Relaxed crystal structures

PrPa2O6 (P-3m1), relaxed in r2SCAN:
{"group": "P-3m1", "cell": {"a": 3.909, "c": 9.453}, "sites": [["Pr", "1a", 0, 0, 0], ["Pa", "2d", "1/3", "2/3", 0.3337], ["O", "2c", 0, 0, 0.2695], ["O", "2d", "1/3", "2/3", 0.1028], ["O", "2d", "1/3", "2/3", 0.5809]]}

CuPaO4 (I4/mcm), relaxed in r2SCAN:
{"group": "I4/mcm", "cell": {"a": 5.331, "c": 9.809}, "sites": [["Pa", "4a", 0, 0, 0.25], ["Cu", "4d", 0, 0.5, 0], ["O", "16l", 0.1753, 0.6753, 0.1303]]}

CrPaO5 (Pbcm), relaxed in r2SCAN:
{"group": "Pbcm", "cell": {"a": 4.213, "b": 12.278, "c": 7.25}, "sites": [["Pa", "4d", -0.0132, 0.0282, 0.25], ["Cr", "4c", 0.1319, 0.25, 0], ["O", "4d", 0.4882, 0.0268, 0.25], ["O", "4d", 0.0359, 0.2161, 0.25], ["O", "8e", 0.0145, 0.1065, 0.9605], ["O", "4c", 0.4992, 0.25, 0]]}

PaVO5 (Pbcm), relaxed in PBEsol:
{"group": "Pbcm", "cell": {"a": 4.172, "b": 12.325, "c": 7.238}, "sites": [["Pa", "4d", 0.9824, 0.0307, 0.25], ["V", "4c", 0.1203, 0.25, 0], ["O", "4d", 0.4836, 0.0286, 0.25], ["O", "4d", 0.0298, 0.217, 0.25], ["O", "8e", 0.02, 0.1042, 0.9589], ["O", "4c", 0.5007, 0.25, 0]]}

Cr2Pa2O11 (R-3m), relaxed in r2SCAN:
{"group": "R-3m", "cell": {"a": 5.99, "c": 28.141}, "sites": [["Cr", "6c", 0, 0, 0.3946], ["Pa", "6c", 0, 0, 0.2086], ["O", "6c", 0, 0, 0.3389], ["O", "9d", 0.5, 0, 0.5], ["O", "18h", 0.1516, 0.8484, 0.4143]]}

CrPaO5 (P21/c), relaxed in r2SCAN:
{"group": "P2_1/c", "cell": {"a": 4.212, "b": 8.48, "c": 10.579, "beta": 91.32}, "sites": [["Pa", "4e", -0.0034, 0.0106, 0.179], ["Cr", "4e", 0.126, 0.3506, 0.0444], ["O", "4e", 0.4966, 0.0098, 0.1788], ["O", "4e", 0.4935, 0.3465, 0.0414], ["O", "4e", 0.0076, 0.1524, 0.9891], ["O", "4e", 0.0143, 0.551, 0.1054], ["O", "4e", 0.0274, 0.2811, 0.205]]}

PaVO5 (Pba2), relaxed in r2SCAN:
{"group": "Pba2", "cell": {"a": 10.565, "b": 8.649, "c": 4.179}, "sites": [["Pa", "4c", 0.184, 0.0112, 0], ["V", "4c", 0.0411, 0.3407, 0.1199], ["O", "4c", 0.1801, 0.0106, 0.5008], ["O", "4c", 0.0396, 0.3398, 0.4996], ["O", "4c", 0.9888, 0.1486, 0.0143], ["O", "4c", 0.108, 0.5486, 0.0299], ["O", "4c", 0.2069, 0.2813, 0.027]]}

CrPa2O8 (P-1), relaxed in r2SCAN:
{"group": "P-1", "cell": {"a": 8.39, "b": 9.605, "c": 4.21, "alpha": 88.58, "beta": 89.46, "gamma": 75.83}, "sites": [["Pa", "2i", 0.0674, 0.1721, 0.0004], ["Pa", "2i", 0.5878, 0.1574, -0.0104], ["Cr", "2i", 0.2561, 0.4825, -0.1614], ["O", "2i", 0.0686, 0.1731, 0.4997], ["O", "2i", 0.5886, 0.1603, 0.489], ["O", "2i", 0.8541, 0.0693, -0.0267], ["O", "2i", 0.3519, 0.0911, -0.0051], ["O", "2i", 0.7944, 0.3445, 0.0521], ["O", "2i", 0.1223, 0.3886, 0.9547], ["O", "2i", 0.4421, 0.3883, 0.9473], ["O", "2i", 0.2546, 0.4848, 0.4667]]}

PaVO5 (Pma2), relaxed in r2SCAN:
{"group": "Pma2", "cell": {"a": 7.289, "b": 6.184, "c": 4.187}, "sites": [["Pa", "2c", 0.25, 0.0587, 0], ["V", "2b", 0, 0.5, 0.1194], ["O", "2c", 0.25, 0.0557, 0.5005], ["O", "2c", 0.25, 0.433, 0.0337], ["O", "4d", 0.9598, 0.2099, 0.0161], ["O", "2b", 0, 0.5, 0.4973]]}

PaVO5 (P21/c), relaxed in r2SCAN:
{"group": "P2_1/c", "cell": {"a": 4.186, "b": 8.597, "c": 10.581, "beta": 91.39}, "sites": [["Pa", "4e", 0.9957, 0.0122, 0.1828], ["V", "4e", 0.1126, 0.3446, 0.0408], ["O", "4e", 0.4952, 0.0111, 0.1797], ["O", "4e", 0.491, 0.3439, 0.0394], ["O", "4e", 0.0103, 0.1494, 0.9891], ["O", "4e", 0.0112, 0.5505, 0.108], ["O", "4e", 0.0298, 0.2823, 0.2063]]}
